Relaxed structures from a DFT study of S substituting for Co at the coincidence interface of Si-terminated CoSi2(111) with N-terminated WC-type TaN(0001)

They can include metastable forms and reference structures, such as a clean host or a free molecule. Learned potentials proposed many of the starting structures, and made any amorphous part.

A periodic cell (Co34N48SSi70Ta36), relaxed in r2SCAN with the first 45 atoms held:
189
Lattice="9.3964 3.255 0 -7.5171 6.51 0 -0.7754 0.2275 25.0582" pbc="T T T"
Ta 1.243 6.477 20.294
Ta -1.62 7.061 20.345
Ta -4.402 7.584 20.32
Ta 0.317 9.251 20.282
Ta 0.34 1.654 20.4
Ta -2.516 2.176 20.389
Ta 5.021 3.206 20.403
Ta 2.19 3.766 20.399
Ta -0.641 4.386 20.411
Ta -3.502 4.877 20.402
Ta -6.312 5.417 20.385
Ta 4.037 5.917 20.4
N -1.221 1.073 21.616
N 5.325 4.849 21.649
N 1.466 8.096 21.562
N -2.223 3.815 21.657
N -5.101 4.271 21.656
N -0.349 6.086 21.668
N -5.903 7.038 21.727
N -1.121 8.677 21.718
N 3.455 2.626 21.77
N 0.604 3.313 21.799
N 2.375 5.402 21.755
N -3.159 6.54 21.75
Si 0.085 7.573 22.545
Si -4.241 7.507 22.83
Si 1.646 4.193 22.98
Si -0.588 0.895 23.198
Si -2.207 4.074 23.346
Si 5.314 4.475 23.313
Si 3.679 7.435 23.266
Co -2.213 6.383 23.612
Co -6.064 6.495 23.664
Co 6.92 2.899 23.793
Co 3.489 3.047 23.754
Co 1.75 6.306 23.801
Co -0.223 3.015 23.899
Co -4.011 3.235 24.411
Si -0.274 5.268 24.539
Si -4.089 5.486 24.519
Si 1.522 8.485 24.531
Si -2.158 1.924 24.7
Si 1.625 2.029 24.684
Si 3.479 5.184 24.723
Si -2.314 8.387 24.719
Si -5.226 6.034 0.987
Si -1.394 5.996 0.983
Si 2.332 6.011 1.03
Si 0.403 9.223 1.044
Si 0.47 2.744 1.106
Si 4.203 2.755 1.09
Si 6.05 5.883 1.447
Co -3.314 4.868 1.682
Co 0.447 4.923 1.782
Co 2.308 8.179 1.758
Co -1.411 1.609 1.886
Co 2.35 1.634 1.864
Co 4.144 4.876 1.927
Co -1.464 8.12 1.867
Si 0.473 0.548 2.614
Si -1.409 3.827 2.61
Si 2.275 3.797 2.648
Si -3.324 7.013 2.615
Si 0.444 7.069 2.604
Si 4.154 7.097 2.613
Si 6.07 3.743 2.671
Si -3.332 4.849 4.074
Si 0.43 4.864 4.118
Si 2.302 8.123 4.101
Si -1.455 1.592 4.178
Si 2.319 1.598 4.165
Si 4.165 4.841 4.202
Si -1.445 8.095 4.163
Co 0.428 0.514 4.901
Co -1.455 3.774 4.887
Co 2.284 3.764 4.943
Co 6.055 3.76 4.93
Co -3.316 6.995 4.898
Co 0.448 7.018 4.899
Co 4.17 7.031 4.894
Si -5.213 5.934 5.643
Si 0.412 2.676 5.696
Si 4.178 2.666 5.681
Si -1.43 5.926 5.675
Si 2.301 5.931 5.711
Si 6.057 5.939 5.661
Si 0.425 9.181 5.656
Si 0.385 0.484 7.176
Si -1.44 3.718 7.171
Si 2.293 3.744 7.214
Si 6.054 3.72 7.198
Si -3.301 7.002 7.172
Si 0.433 6.985 7.187
Si 4.136 6.962 7.187
Co -5.239 5.916 7.938
Co 0.419 9.15 7.95
Co 0.411 2.637 8.037
Co 4.187 2.659 8.005
Co -1.421 5.894 8.009
Co 6.054 5.883 7.964
Co 2.265 5.862 8.068
Si 2.317 1.563 8.548
Si -3.342 4.808 8.453
Si 2.268 8.048 8.715
Si -1.487 1.524 8.765
Si 0.428 4.777 8.848
Si 4.164 4.837 8.784
Si -1.448 8.062 8.751
Si 4.338 2.753 10.247
Si -5.349 5.796 10.173
Si 6.064 5.814 10.241
Si 0.38 9.147 10.184
Si 0.251 2.637 10.262
Si -1.337 5.871 10.274
Si 2.24 5.802 10.383
Co -3.381 4.852 10.604
S 2.304 1.561 10.857
Co 2.224 8.027 10.99
Co -1.447 1.452 11.137
Co 4.216 4.83 11.099
Co -1.445 8.072 11.081
Co 0.334 4.563 11.376
Si -1.737 3.712 11.636
Si -3.184 6.796 11.598
Si 4.235 7.09 11.624
Si 0.39 6.996 11.851
Si 6.086 3.725 12.007
Si 2.396 3.957 12.274
Si -7.434 6.603 12.264
N 1.536 8.186 13.043
N -1.206 1.07 13.128
N -1.291 8.788 13.107
N 0.733 3.394 13.207
N 5.304 4.796 13.177
N -0.205 6.055 13.191
N -6.075 7.029 13.243
N 3.326 2.803 13.314
N -2.178 3.815 13.279
N -5.027 4.295 13.277
N -3.206 6.547 13.264
N 2.51 5.357 13.379
Ta 0.293 1.693 14.547
Ta -2.505 2.174 14.52
Ta -0.605 4.391 14.517
Ta -3.455 4.888 14.533
Ta -1.586 7.087 14.484
Ta -4.46 7.618 14.519
Ta 0.281 9.234 14.512
Ta 4.958 3.24 14.567
Ta -6.272 5.409 14.56
Ta 4.083 5.944 14.567
Ta 1.288 6.531 14.573
Ta 2.17 3.817 14.736
N -1.27 1.103 16.009
N -2.201 3.806 16.006
N -5.019 4.338 16.024
N 5.319 4.877 16.036
N -0.322 5.987 16.003
N -3.154 6.521 15.991
N -5.983 7.066 16.023
N 1.554 8.155 16.021
N -1.269 8.68 15.997
N 3.431 2.703 16.078
N 0.583 3.278 16.071
N 2.507 5.445 16.09
Ta -1.588 7.056 17.428
Ta -4.404 7.59 17.45
Ta 0.298 9.235 17.426
Ta 0.291 1.639 17.469
Ta -2.52 2.182 17.46
Ta 5.002 3.256 17.471
Ta 2.175 3.799 17.518
Ta -0.655 4.353 17.467
Ta -3.462 4.883 17.457
Ta -6.279 5.429 17.455
Ta 4.068 5.969 17.485
Ta 1.236 6.521 17.452
N 1.552 8.143 18.849
N -1.258 1.109 18.882
N 3.444 2.706 18.909
N 0.603 3.271 18.926
N -2.214 3.813 18.918
N -5.041 4.335 18.913
N 5.317 4.87 18.918
N 2.496 5.413 18.901
N -0.345 5.98 18.87
N -3.156 6.499 18.879
N -5.979 7.049 18.895
N -1.266 8.676 18.867

A periodic cell (Co34N48SSi70Ta36), relaxed in r2SCAN with the first 45 atoms held:
189
Lattice="9.3964 3.255 0 -7.5171 6.51 0 -0.7754 0.2275 25.0582" pbc="T T T"
Ta 1.243 6.477 20.294
Ta -1.62 7.061 20.345
Ta -4.402 7.584 20.32
Ta 0.317 9.251 20.282
Ta 0.34 1.654 20.4
Ta -2.516 2.176 20.389
Ta 5.021 3.206 20.403
Ta 2.19 3.766 20.399
Ta -0.641 4.386 20.411
Ta -3.502 4.877 20.402
Ta -6.312 5.417 20.385
Ta 4.037 5.917 20.4
N -1.221 1.073 21.616
N 5.325 4.849 21.649
N 1.466 8.096 21.562
N -2.223 3.815 21.657
N -5.101 4.271 21.656
N -0.349 6.086 21.668
N -5.903 7.038 21.727
N -1.121 8.677 21.718
N 3.455 2.626 21.77
N 0.604 3.313 21.799
N 2.375 5.402 21.755
N -3.159 6.54 21.75
Si 0.085 7.573 22.545
Si -4.241 7.507 22.83
Si 1.646 4.193 22.98
Si -0.588 0.895 23.198
Si -2.207 4.074 23.346
Si 5.314 4.475 23.313
Si 3.679 7.435 23.266
Co -2.213 6.383 23.612
Co -6.064 6.495 23.664
Co 6.92 2.899 23.793
Co 3.489 3.047 23.754
Co 1.75 6.306 23.801
Co -0.223 3.015 23.899
Co -4.011 3.235 24.411
Si -0.274 5.268 24.539
Si -4.089 5.486 24.519
Si 1.522 8.485 24.531
Si -2.158 1.924 24.7
Si 1.625 2.029 24.684
Si 3.479 5.184 24.723
Si -2.314 8.387 24.719
Si -1.391 6.024 0.978
Si 2.335 6.046 1.027
Si -5.22 6.062 0.985
Si 0.401 9.255 1.043
Si 0.463 2.776 1.102
Si 4.197 2.787 1.087
Si 6.051 5.925 1.451
Co -3.302 4.908 1.684
Co 0.449 4.957 1.771
Co 2.312 8.221 1.754
Co -1.417 1.641 1.888
Co 2.34 1.668 1.856
Co 4.148 4.913 1.926
Co -1.471 8.16 1.86
Si 0.468 0.592 2.63
Si 2.275 3.837 2.639
Si -1.404 3.862 2.613
Si -3.329 7.061 2.6
Si 0.446 7.115 2.561
Si 4.162 7.146 2.601
Si 6.066 3.786 2.682
Si 2.302 1.675 4.146
Si -3.315 4.92 4.063
Si 0.433 4.93 4.097
Si 2.321 8.215 4.092
Si -1.456 1.654 4.178
Si 4.165 4.927 4.2
Si -1.466 8.187 4.152
Co 0.451 7.116 4.828
Co 0.43 0.605 4.941
Co -1.441 3.825 4.897
Co 2.28 3.829 4.933
Co -3.352 7.079 4.876
Co 4.202 7.133 4.877
Co 6.042 3.847 4.96
Si -1.435 6.022 5.549
Si 2.311 6.033 5.605
Si 0.426 9.269 5.649
Si 4.167 2.743 5.688
Si 0.42 2.753 5.738
Si -5.226 6.026 5.694
Si 6.061 6.023 5.691
Si -3.385 7.134 7.143
Si 0.452 7.147 7.104
Si 4.167 7.133 7.139
Si 0.403 0.61 7.223
Si -1.44 3.795 7.168
Si 2.288 3.806 7.194
Si 6.053 3.825 7.223
Co -1.443 6.065 7.798
Co 2.323 6.03 7.894
Co 4.15 2.726 8.038
Co 0.407 9.272 7.954
Co -3.355 2.776 8.059
Co -5.268 6.021 8.066
Co 0.439 2.77 8.174
Si -3.284 5.006 8.373
Si 0.403 5.003 8.449
Si 4.147 4.923 8.521
Si -1.457 8.151 8.731
Si -1.449 1.621 8.787
Si 2.242 8.15 8.76
Si 2.304 1.651 8.859
Si -1.503 5.868 10.073
Si 2.108 5.952 10.117
Si 0.35 9.131 10.18
Si 4.183 2.46 10.3
Si 6.126 5.757 10.285
Si -5.423 6.047 10.329
Si 0.484 2.366 10.466
Co -3.487 4.694 10.489
Co 0.388 4.591 10.601
S 4.072 4.733 10.834
Co -1.473 1.447 11.106
Co 2.04 7.922 11.128
Co -1.459 8.068 11.09
Co 2.459 1.559 11.477
Si -1.646 3.766 11.599
Si -3.266 6.641 11.602
Si 4.132 7.252 11.638
Si 0.189 6.539 11.702
Si 6.309 3.714 12.232
Si -7.449 6.596 12.243
Si 1.894 3.875 12.254
N -1.283 1.019 13.105
N 1.616 8.238 13.146
N -1.28 8.716 13.133
N 3.228 2.74 13.165
N 5.386 4.785 13.244
N -6.072 7.093 13.168
N -2.134 3.794 13.26
N -5.017 4.285 13.284
N 2.441 5.302 13.283
N -0.284 6.027 13.277
N -3.153 6.473 13.285
N 0.651 3.303 13.379
Ta -3.45 4.857 14.54
Ta 4.068 5.893 14.522
Ta 1.277 6.525 14.539
Ta -1.586 7.076 14.528
Ta -4.45 7.596 14.5
Ta 0.294 9.196 14.54
Ta 0.281 1.665 14.588
Ta -2.504 2.162 14.559
Ta 4.937 3.211 14.55
Ta -0.627 4.369 14.574
Ta -6.253 5.406 14.556
Ta 2.167 3.786 14.719
N -1.273 1.084 16.037
N -2.205 3.791 16.03
N -5.022 4.311 16.016
N 5.309 4.858 16.029
N -0.32 5.982 16.02
N -3.157 6.501 15.999
N -5.976 7.056 16.025
N 1.563 8.14 16.012
N -1.278 8.676 16.013
N 3.427 2.676 16.059
N 0.594 3.256 16.097
N 2.505 5.431 16.062
Ta 1.239 6.509 17.444
Ta -1.59 7.046 17.439
Ta -4.406 7.577 17.448
Ta 0.296 9.223 17.435
Ta 0.291 1.626 17.484
Ta -2.525 2.17 17.472
Ta 4.996 3.245 17.468
Ta 2.178 3.79 17.513
Ta -0.653 4.343 17.485
Ta -3.467 4.871 17.462
Ta -6.277 5.416 17.453
Ta 4.063 5.957 17.473
N 1.553 8.134 18.848
N -1.259 1.103 18.889
N 3.442 2.7 18.907
N 0.607 3.266 18.93
N -2.216 3.807 18.924
N -5.042 4.327 18.911
N 5.312 4.863 18.917
N 2.495 5.408 18.898
N -0.342 5.976 18.875
N -3.158 6.493 18.883
N -5.977 7.041 18.898
N -1.268 8.673 18.87

A periodic cell (Co34N48SSi70Ta36), relaxed in r2SCAN with the first 45 atoms held:
189
Lattice="9.3964 3.255 0 -7.5171 6.51 0 -0.7754 0.2275 25.0582" pbc="T T T"
Ta 1.243 6.477 20.294
Ta -1.62 7.061 20.345
Ta -4.402 7.584 20.32
Ta 0.317 9.251 20.282
Ta 0.34 1.654 20.4
Ta -2.516 2.176 20.389
Ta 5.021 3.206 20.403
Ta 2.19 3.766 20.399
Ta -0.641 4.386 20.411
Ta -3.502 4.877 20.402
Ta -6.312 5.417 20.385
Ta 4.037 5.917 20.4
N -1.221 1.073 21.616
N 5.325 4.849 21.649
N 1.466 8.096 21.562
N -2.223 3.815 21.657
N -5.101 4.271 21.656
N -0.349 6.086 21.668
N -5.903 7.038 21.727
N -1.121 8.677 21.718
N 3.455 2.626 21.77
N 0.604 3.313 21.799
N 2.375 5.402 21.755
N -3.159 6.54 21.75
Si 0.085 7.573 22.545
Si -4.241 7.507 22.83
Si 1.646 4.193 22.98
Si -0.588 0.895 23.198
Si -2.207 4.074 23.346
Si 5.314 4.475 23.313
Si 3.679 7.435 23.266
Co -2.213 6.383 23.612
Co -6.064 6.495 23.664
Co 6.92 2.899 23.793
Co 3.489 3.047 23.754
Co 1.75 6.306 23.801
Co -0.223 3.015 23.899
Co -4.011 3.235 24.411
Si -0.274 5.268 24.539
Si -4.089 5.486 24.519
Si 1.522 8.485 24.531
Si -2.158 1.924 24.7
Si 1.625 2.029 24.684
Si 3.479 5.184 24.723
Si -2.314 8.387 24.719
Si -1.38 6.013 0.981
Si 2.347 6.033 1.029
Si -5.209 6.053 0.989
Si 0.412 9.239 1.046
Si 0.479 2.763 1.105
Si 4.208 2.778 1.089
Si 6.076 5.911 1.452
Co -3.291 4.897 1.697
Co 0.464 4.944 1.774
Co 2.328 8.204 1.759
Co -1.396 1.624 1.894
Co 2.359 1.657 1.865
Co 4.166 4.907 1.926
Co -1.46 8.143 1.865
Si 0.49 0.573 2.635
Si -1.384 3.848 2.614
Si 2.296 3.824 2.646
Si -3.315 7.046 2.623
Si 0.46 7.099 2.575
Si 4.179 7.13 2.616
Si 6.084 3.769 2.68
Si -3.289 4.89 4.087
Si 0.467 4.903 4.105
Si 2.348 8.182 4.105
Si -1.429 1.624 4.186
Si 2.333 1.648 4.161
Si 4.199 4.897 4.201
Si -1.445 8.145 4.16
Co 0.478 7.08 4.847
Co 0.462 0.572 4.937
Co -1.401 3.8 4.898
Co 2.321 3.806 4.939
Co 6.068 3.802 4.947
Co -3.333 7.043 4.915
Co 4.229 7.096 4.902
Si -1.411 5.988 5.57
Si 2.344 6 5.634
Si 0.454 9.238 5.645
Si 0.466 2.72 5.745
Si 4.199 2.706 5.717
Si -5.204 5.982 5.737
Si 6.1 5.984 5.683
Si 0.473 7.1 7.118
Si 0.453 0.565 7.219
Si -1.405 3.765 7.176
Si 2.373 3.775 7.205
Si 6.061 3.8 7.217
Si 4.229 7.048 7.187
Si -3.368 7.071 7.206
Co -1.438 6.001 7.835
Co 2.38 5.978 7.932
Co 0.436 9.244 7.929
Co -3.265 2.715 8.011
Co 4.19 2.694 8.074
Co -5.249 5.957 8.105
Co 0.504 2.728 8.158
Si 0.465 4.95 8.422
Si -3.312 4.909 8.529
Si -1.434 8.132 8.721
Si -1.391 1.598 8.783
Si 4.233 4.885 8.755
Si 2.227 8.093 8.774
Si 2.395 1.59 8.897
Si -1.165 5.906 10.017
Si 0.358 9.216 10.143
Si 6.223 5.726 10.242
Si 2.358 5.891 10.203
Si -5.557 5.942 10.341
Si 0.524 2.273 10.375
Si 4.265 2.68 10.359
Co 0.609 4.497 10.576
S -2.962 4.8 10.755
Co -1.284 7.941 11.037
Co 4.31 4.982 11.058
Co -1.425 1.438 11.191
Co 1.87 7.927 11.175
Co 2.432 1.41 11.408
Si -3.153 6.892 11.649
Si 4.04 7.17 11.617
Si 0.322 6.355 11.773
Si 6.067 3.671 11.976
Si -0.744 3.482 12.136
Si 2.433 4.01 12.05
Si -7.456 6.59 12.297
N 5.309 4.793 13.141
N -1.269 8.77 13.086
N -1.211 1.06 13.16
N 3.25 2.773 13.151
N -2.076 3.796 13.244
N -5.014 4.3 13.243
N -6.04 7.087 13.163
N 1.595 8.242 13.162
N 2.44 5.329 13.285
N -0.298 6.003 13.324
N -3.14 6.495 13.286
N 0.52 3.273 13.35
Ta -2.528 2.158 14.512
Ta 4.931 3.223 14.514
Ta -3.436 4.86 14.513
Ta 4.066 5.919 14.521
Ta -1.588 7.094 14.529
Ta -4.45 7.601 14.505
Ta 0.279 9.22 14.526
Ta 0.286 1.645 14.615
Ta 2.117 3.783 14.646
Ta -6.242 5.409 14.551
Ta 1.278 6.54 14.553
Ta -0.644 4.397 14.659
N -1.284 1.092 16.028
N 3.41 2.698 16.032
N -2.217 3.79 16.037
N -5.018 4.317 16.005
N 5.301 4.866 16.005
N 2.497 5.422 16.044
N -0.322 6.005 16.04
N -3.158 6.508 15.993
N -5.967 7.05 16.029
N 1.56 8.147 16.012
N -1.285 8.69 16.002
N 0.586 3.256 16.097
Ta 1.239 6.513 17.447
Ta -1.594 7.057 17.442
Ta -4.406 7.586 17.444
Ta 0.292 9.228 17.43
Ta 0.289 1.626 17.487
Ta -2.532 2.171 17.463
Ta 4.99 3.253 17.453
Ta 2.173 3.793 17.495
Ta -0.657 4.347 17.501
Ta -3.47 4.875 17.458
Ta -6.277 5.418 17.451
Ta 4.059 5.958 17.463
N 1.552 8.137 18.846
N -1.264 1.105 18.886
N 3.439 2.706 18.9
N 0.608 3.267 18.93
N -2.221 3.807 18.923
N -5.043 4.327 18.908
N 5.309 4.865 18.912
N 2.495 5.407 18.893
N -0.344 5.982 18.877
N -3.16 6.496 18.88
N -5.976 7.042 18.896
N -1.272 8.679 18.866

A periodic cell (Co34N48SSi70Ta36), relaxed in r2SCAN with the first 45 atoms held:
189
Lattice="9.3964 3.255 0 -7.5171 6.51 0 -0.7754 0.2275 25.0582" pbc="T T T"
Ta 1.243 6.477 20.294
Ta -1.62 7.061 20.345
Ta -4.402 7.584 20.32
Ta 0.317 9.251 20.282
Ta 0.34 1.654 20.4
Ta -2.516 2.176 20.389
Ta 5.021 3.206 20.403
Ta 2.19 3.766 20.399
Ta -0.641 4.386 20.411
Ta -3.502 4.877 20.402
Ta -6.312 5.417 20.385
Ta 4.037 5.917 20.4
N -1.221 1.073 21.616
N 5.325 4.849 21.649
N 1.466 8.096 21.562
N -2.223 3.815 21.657
N -5.101 4.271 21.656
N -0.349 6.086 21.668
N -5.903 7.038 21.727
N -1.121 8.677 21.718
N 3.455 2.626 21.77
N 0.604 3.313 21.799
N 2.375 5.402 21.755
N -3.159 6.54 21.75
Si 0.085 7.573 22.545
Si -4.241 7.507 22.83
Si 1.646 4.193 22.98
Si -0.588 0.895 23.198
Si -2.207 4.074 23.346
Si 5.314 4.475 23.313
Si 3.679 7.435 23.266
Co -2.213 6.383 23.612
Co -6.064 6.495 23.664
Co 6.92 2.899 23.793
Co 3.489 3.047 23.754
Co 1.75 6.306 23.801
Co -0.223 3.015 23.899
Co -4.011 3.235 24.411
Si -0.274 5.268 24.539
Si -4.089 5.486 24.519
Si 1.522 8.485 24.531
Si -2.158 1.924 24.7
Si 1.625 2.029 24.684
Si 3.479 5.184 24.723
Si -2.314 8.387 24.719
Si -5.225 6.027 0.979
Si -1.393 5.992 0.974
Si 2.329 6.001 1.026
Si 0.399 9.216 1.042
Si 0.46 2.732 1.104
Si 4.193 2.748 1.087
Si 6.045 5.867 1.442
Co -3.306 4.857 1.667
Co 2.312 8.174 1.747
Co 0.442 4.913 1.77
Co -1.421 1.592 1.892
Co 2.335 1.622 1.856
Co 4.139 4.864 1.927
Co -1.474 8.116 1.861
Si 0.461 0.534 2.623
Si -1.41 3.809 2.6
Si 2.269 3.782 2.644
Si -3.334 7.003 2.587
Si 0.442 7.066 2.559
Si 4.159 7.093 2.581
Si 6.059 3.732 2.689
Si -3.325 4.828 4.045
Si 2.282 1.577 4.148
Si 0.421 4.833 4.096
Si 2.313 8.115 4.085
Si -1.48 1.553 4.18
Si 4.153 4.807 4.197
Si -1.473 8.094 4.153
Co 0.445 7.015 4.828
Co 4.203 7.013 4.849
Co 0.398 0.5 4.925
Co -1.458 3.725 4.881
Co 2.265 3.723 4.937
Co -3.361 6.983 4.862
Co 6.025 3.74 4.973
Si -1.448 5.923 5.524
Si -5.247 5.907 5.63
Si 2.313 5.927 5.594
Si 0.401 2.641 5.737
Si 4.145 2.633 5.702
Si 6.052 5.909 5.697
Si 0.406 9.158 5.668
Si 4.176 6.943 7.123
Si -3.421 6.978 7.132
Si 0.445 6.978 7.096
Si 0.347 0.465 7.21
Si -1.471 3.645 7.157
Si 2.284 3.656 7.203
Si 6.001 3.719 7.236
Co -1.462 5.875 7.764
Co -5.308 5.853 7.929
Co 2.337 5.87 7.876
Co 0.352 9.094 7.989
Co 0.382 2.618 8.147
Co 4.101 2.575 8.071
Co 6.042 5.876 8.088
Si -3.356 4.863 8.388
Si 0.433 4.856 8.447
Si -1.53 7.982 8.535
Si 2.231 7.967 8.728
Si 2.229 1.422 8.82
Si -1.504 1.457 8.813
Si 4.159 4.74 8.772
Si -1.369 5.453 10.018
Si 2.343 5.755 10.103
Si -5.39 5.645 10.197
Si 0.462 8.997 10.205
Si 3.888 2.548 10.315
Si 6.037 5.567 10.336
Si 0.35 2.174 10.4
Co -3.338 4.537 10.505
Co 0.534 4.386 10.604
S -1.427 7.58 10.795
Co 4.167 4.649 11.149
Co 2.114 7.789 11.113
Co -1.551 1.221 11.186
Co 2.252 1.172 11.183
Si -1.555 3.546 11.597
Si -3.431 6.456 11.584
Si 4.228 6.955 11.636
Si 1.993 3.256 12.117
Si 5.995 3.604 12.098
Si 1.061 5.909 12.13
Si -7.421 6.525 12.253
N -1.183 1.019 13.164
N -2.096 3.781 13.228
N 5.282 4.797 13.196
N -3.127 6.523 13.245
N -6.015 7.064 13.159
N 1.636 8.226 13.152
N 3.29 2.804 13.297
N 0.688 3.265 13.337
N -5.002 4.283 13.255
N 2.375 5.449 13.296
N -0.235 6.038 13.272
N -1.301 8.816 13.25
Ta -2.508 2.17 14.505
Ta -3.429 4.871 14.51
Ta 4.055 5.947 14.544
Ta -1.565 7.095 14.495
Ta -4.423 7.602 14.519
Ta 0.297 9.229 14.544
Ta 0.301 1.66 14.577
Ta 4.926 3.249 14.597
Ta -0.613 4.379 14.559
Ta -6.224 5.419 14.553
Ta 1.256 6.59 14.642
Ta 2.156 3.85 14.687
N -1.272 1.103 16.021
N -2.199 3.798 16.006
N -5.01 4.328 16.016
N 5.31 4.885 16.031
N -0.329 5.989 16.034
N -3.145 6.516 15.989
N -5.963 7.065 16.028
N 1.572 8.178 16.046
N -1.276 8.695 16.017
N 3.412 2.71 16.069
N 0.602 3.272 16.084
N 2.501 5.457 16.082
Ta -1.59 7.059 17.438
Ta -4.401 7.591 17.447
Ta 0.297 9.239 17.439
Ta 0.296 1.638 17.477
Ta -2.522 2.181 17.46
Ta 4.996 3.26 17.476
Ta 2.176 3.803 17.509
Ta -0.652 4.351 17.478
Ta -3.459 4.881 17.452
Ta -6.269 5.431 17.459
Ta 4.067 5.971 17.479
Ta 1.238 6.524 17.468
N -1.257 1.112 18.886
N 3.44 2.708 18.908
N 0.607 3.272 18.928
N -2.215 3.812 18.919
N -5.038 4.335 18.912
N 5.316 4.872 18.919
N 2.497 5.413 18.901
N -0.346 5.98 18.877
N -3.156 6.498 18.88
N -5.974 7.05 18.898
N 1.557 8.146 18.854
N -1.268 8.679 18.871

A periodic cell (Co34N48SSi70Ta36), relaxed in r2SCAN with the first 45 atoms held:
189
Lattice="9.3964 3.255 0 -7.5171 6.51 0 -0.7754 0.2275 25.0582" pbc="T T T"
Ta 1.243 6.477 20.294
Ta -1.62 7.061 20.345
Ta -4.402 7.584 20.32
Ta 0.317 9.251 20.282
Ta 0.34 1.654 20.4
Ta -2.516 2.176 20.389
Ta 5.021 3.206 20.403
Ta 2.19 3.766 20.399
Ta -0.641 4.386 20.411
Ta -3.502 4.877 20.402
Ta -6.312 5.417 20.385
Ta 4.037 5.917 20.4
N -1.221 1.073 21.616
N 5.325 4.849 21.649
N 1.466 8.096 21.562
N -2.223 3.815 21.657
N -5.101 4.271 21.656
N -0.349 6.086 21.668
N -5.903 7.038 21.727
N -1.121 8.677 21.718
N 3.455 2.626 21.77
N 0.604 3.313 21.799
N 2.375 5.402 21.755
N -3.159 6.54 21.75
Si 0.085 7.573 22.545
Si -4.241 7.507 22.83
Si 1.646 4.193 22.98
Si -0.588 0.895 23.198
Si -2.207 4.074 23.346
Si 5.314 4.475 23.313
Si 3.679 7.435 23.266
Co -2.213 6.383 23.612
Co -6.064 6.495 23.664
Co 6.92 2.899 23.793
Co 3.489 3.047 23.754
Co 1.75 6.306 23.801
Co -0.223 3.015 23.899
Co -4.011 3.235 24.411
Si -0.274 5.268 24.539
Si -4.089 5.486 24.519
Si 1.522 8.485 24.531
Si -2.158 1.924 24.7
Si 1.625 2.029 24.684
Si 3.479 5.184 24.723
Si -2.314 8.387 24.719
Si -1.426 6.024 0.987
Si 2.299 6.041 1.027
Si -5.255 6.061 0.985
Si 0.366 9.254 1.047
Si 0.432 2.778 1.103
Si 4.17 2.782 1.09
Si 5.985 5.929 1.452
Co -3.351 4.913 1.691
Co 0.408 4.955 1.786
Co 2.27 8.214 1.752
Co -1.469 1.652 1.878
Co 2.304 1.669 1.858
Co 4.097 4.905 1.932
Co -1.505 8.155 1.869
Si 0.417 0.589 2.603
Si -1.461 3.868 2.61
Si -3.373 7.063 2.619
Si 0.403 7.109 2.586
Si 4.106 7.138 2.615
Si 2.226 3.831 2.653
Si 6.016 3.784 2.684
Si -3.417 4.923 4.079
Si 0.34 4.923 4.124
Si 2.226 8.19 4.093
Si -1.551 1.653 4.173
Si 2.223 1.674 4.155
Si 4.075 4.917 4.206
Si -1.541 8.175 4.166
Co 0.334 0.58 4.887
Co -1.558 3.829 4.89
Co 2.195 3.834 4.947
Co -3.426 7.086 4.902
Co 0.362 7.097 4.872
Co 4.092 7.111 4.894
Co 5.951 3.839 4.958
Si -1.533 6.01 5.606
Si 0.316 2.74 5.683
Si 4.073 2.749 5.714
Si -5.316 6.016 5.663
Si 2.211 6.013 5.686
Si 5.947 6.011 5.702
Si 0.332 9.262 5.65
Si 0.274 0.577 7.175
Si -1.591 3.786 7.165
Si 2.166 3.812 7.216
Si 5.903 3.843 7.229
Si -3.48 7.146 7.182
Si 0.325 7.119 7.151
Si 4.014 7.081 7.174
Co -1.552 6.02 7.886
Co 0.274 9.259 7.946
Co 0.276 2.709 8.011
Co -5.381 6.011 7.97
Co 2.158 5.997 8.028
Co 4.013 2.783 8.072
Co 5.886 6.008 8.064
Si -3.456 4.971 8.4
Si 0.274 4.891 8.531
Si -1.607 8.193 8.701
Si -1.625 1.642 8.765
Si 2.17 1.649 8.799
Si 3.987 4.905 8.845
Si 2.124 8.192 8.762
Si -1.682 6.093 10.121
Si -5.483 5.985 10.246
Si 0.247 9.236 10.183
Si 0.26 2.502 10.269
Si 5.787 5.809 10.315
Si 2.206 6.093 10.257
Si 3.95 2.789 10.382
Co -3.481 4.835 10.545
S 0.235 4.837 10.845
Co -1.651 8.164 10.975
Co -1.651 1.577 11.094
Co 2.127 1.559 11.112
Co 2.003 8.145 11.135
Co 3.817 5.032 11.385
Si -1.913 3.728 11.608
Si -3.462 6.856 11.612
Si 4.116 7.264 11.63
Si 5.905 3.75 11.872
Si 0.198 0.483 12.002
Si 2.219 3.569 12.281
Si 0.045 7.468 12.258
N -1.2 8.685 13.032
N -1.147 1.062 13.113
N 1.521 8.095 13.124
N 5.34 4.738 13.191
N 2.562 5.252 13.199
N -0.284 6.08 13.239
N -6.022 7.109 13.185
N 0.751 3.308 13.317
N -2.134 3.838 13.273
N -5.009 4.311 13.281
N -3.166 6.532 13.274
N 3.371 2.737 13.373
Ta -2.477 2.163 14.495
Ta -0.582 4.383 14.527
Ta -3.447 4.877 14.537
Ta -6.274 5.413 14.516
Ta 4.094 5.911 14.517
Ta 1.307 6.484 14.539
Ta 0.329 9.239 14.511
Ta 0.315 1.674 14.573
Ta 4.999 3.206 14.576
Ta -1.586 7.06 14.556
Ta -4.421 7.587 14.56
Ta 2.209 3.794 14.739
N -1.26 1.094 16.005
N -2.186 3.794 16.003
N -5.017 4.325 16.003
N 5.333 4.864 16.015
N -0.305 5.973 16.019
N -3.144 6.499 16.017
N -5.969 7.049 16.028
N 1.569 8.136 15.998
N -1.248 8.672 16.024
N 3.455 2.691 16.091
N 0.61 3.264 16.085
N 2.536 5.436 16.065
Ta -6.27 5.417 17.444
Ta 1.251 6.509 17.441
Ta -1.576 7.046 17.447
Ta 0.311 9.225 17.426
Ta 0.302 1.629 17.474
Ta -2.511 2.174 17.454
Ta 5.016 3.249 17.477
Ta 2.19 3.793 17.519
Ta -0.642 4.341 17.472
Ta -3.456 4.869 17.458
Ta 4.079 5.962 17.469
Ta -4.396 7.579 17.462
N 1.559 8.135 18.845
N -1.253 1.105 18.881
N 3.451 2.703 18.912
N 0.611 3.267 18.927
N -2.209 3.807 18.917
N -5.038 4.328 18.909
N 5.322 4.868 18.915
N 2.504 5.411 18.897
N -0.334 5.973 18.872
N -3.152 6.491 18.885
N -5.975 7.041 18.897
N -1.257 8.673 18.871
